Relaxed point defects in WSe2Hg (P-6m2)

Each is one defect in a periodic cell, named by the atoms that it adds and removes. Nearby atoms may have rearranged, and its site needn't be the most stable one. Unless it was free, the lattice is the bulk crystal's, which may come from another functional.

One Se vacancy (Hg15Se29W15), relaxed in r2SCAN+rVV10:
59
Lattice="6.5937 0 9.5771 8.2422 8.5655 0 -8.2422 8.5655 0" pbc="T T T"
W -3.294 5.693 0.016
W 3.296 5.694 0.015
W -1.652 8.557 0.018
W 1.655 8.557 0.019
W -3.313 11.427 0.023
W 0.002 11.419 0.034
W 3.316 11.427 0.025
W -1.637 14.292 0.025
W 1.64 14.292 0.026
Se -1.6 4.668 1.645
Se 1.602 4.668 1.645
Se 4.945 4.77 1.691
Se -3.313 7.608 1.673
Se 0.001 7.578 1.668
Se 3.315 7.609 1.674
Se 6.649 7.704 1.654
Se -5.046 10.471 1.65
Se -1.665 10.46 1.689
Se 1.668 10.46 1.691
Se 5.05 10.47 1.652
Se 0.002 13.335 1.698
Se 3.3 13.335 1.693
Se 1.597 16.271 1.654
Hg 1.615 2.842 4.791
Hg 4.913 2.864 4.753
Hg 0.001 5.723 4.785
Hg 3.269 5.702 4.786
Hg 6.588 5.729 4.78
Hg -4.925 8.56 4.773
Hg -1.642 8.57 4.757
Hg 1.646 8.585 4.788
Hg 4.93 8.556 4.789
Hg 8.241 8.589 4.801
Hg 3.325 11.428 4.795
Hg 6.616 11.404 4.801
Hg 0.016 11.455 4.769
Hg 1.66 14.307 4.794
Hg 4.972 14.26 4.787
Se 6.595 1.901 7.753
Se 4.935 4.727 7.902
Se 8.255 4.727 7.902
Se 1.641 4.76 7.936
Se -0.027 7.619 7.91
Se 3.295 7.605 7.925
Se 6.596 7.611 7.923
Se 9.895 7.606 7.925
Se 1.635 10.487 7.909
Se 4.943 10.472 7.94
Se 8.249 10.472 7.941
Se 11.555 10.487 7.909
Se 3.307 13.327 7.936
Se 6.596 13.323 7.943
Se 4.975 16.185 7.91
W 6.595 0.129 9.521
W 5.056 2.789 9.517
W 8.134 2.789 9.517
W 6.595 5.674 9.563
W 1.625 8.577 9.572
W 11.565 8.577 9.572
